Relaxed point defects in CrZr31N33O15 (P1)

Each is one defect in a periodic cell, named by the atoms that it adds and removes. Nearby atoms may have rearranged, and its site needn't be the most stable one. Unless it was free, the lattice is the bulk crystal's, which may come from another functional.

One N vacancy (CrN32O15Zr31, net moment 4 μB), relaxed in r2SCAN:
79
Lattice="0.0258 -10.1241 -0.0089 -10.1311 0.0258 -0.004 -20.2921 10.1668 -10.1308" pbc="T T T"
Zr -25.303 0.08 -10.068
Cr -20.27 0.081 -10.107
Zr -27.543 2.504 -10.109
Zr -22.424 2.538 -10.094
Zr -25.262 5.083 -10.075
Zr -20.268 5.105 -10.058
N -24.013 1.464 -9.159
N -18.938 3.683 -9.105
N -26.606 6.524 -9.145
O -21.477 8.742 -9.115
N -26.808 0.902 -8.803
N -21.707 4.094 -8.81
N -23.841 6.069 -8.809
N -24.274 -1.294 -8.711
N -21.205 1.306 -8.742
N -26.293 3.76 -8.665
N -19.25 6.527 -8.739
Zr -22.8 0.087 -7.962
Zr -17.671 5.066 -7.992
Zr -20.27 2.849 -7.697
Zr -25.309 2.199 -7.603
Zr -25.235 7.288 -7.646
Zr -20.305 -2.262 -7.543
Zr -22.773 5.115 -7.248
Zr -17.659 0.158 -7.12
O -16.122 -1.331 -6.486
N -19.246 1.399 -6.454
O -14.176 3.743 -6.493
N -21.245 6.389 -6.462
O -21.729 -0.996 -6.361
N -13.698 0.99 -6.369
O -16.633 6.04 -6.379
O -18.804 4.18 -6.338
N -18.912 -1.423 -6.24
N -13.857 -3.631 -6.034
N -16.487 1.448 -5.999
O -21.55 3.652 -6.049
Zr -15.082 -4.998 -5.009
Zr -10.035 -5.048 -5.014
Zr -17.372 -2.493 -5.041
Zr -12.294 -2.531 -5.022
Zr -15.122 0.026 -4.995
Zr -10.064 0.016 -5.024
Zr -18.099 2.504 -5.032
Zr -12.974 2.467 -4.999
N -8.799 -3.623 -4.09
N -13.84 -1.447 -4.051
N -11.412 1.415 -4.088
O -16.493 3.636 -4.07
N -13.704 -5.996 -3.775
O -11.506 -4.102 -3.732
N -16.137 -3.755 -3.663
N -16.654 -0.995 -3.749
N -8.664 0.958 -3.721
N -9.119 -6.383 -3.617
N -11.049 -1.342 -3.6
N -14.179 1.323 -3.604
Zr -7.586 -5.04 -2.904
Zr -12.605 -0.005 -2.906
Zr -15.194 -2.189 -2.604
Zr -15.105 -7.261 -2.512
Zr -10.096 -2.851 -2.482
Zr -10.058 2.146 -2.523
Zr -12.707 -5.064 -2.134
Zr -7.587 0.04 -2.122
O -11.061 -6.391 -1.425
N -4.042 -3.735 -1.418
N -6.052 1.296 -1.416
O -6.47 -6.082 -1.337
N -8.581 -4.112 -1.316
O -3.607 -0.974 -1.305
O -11.603 1.004 -1.328
O -9.115 -1.334 -1.242
N -3.698 -6.526 -1.002
N -11.389 -3.611 -0.995
O -6.352 -1.456 -0.99
N -8.836 -8.739 -0.944
Zr -7.862 -2.717 -0.067
Zr -2.842 -2.591 -0.025
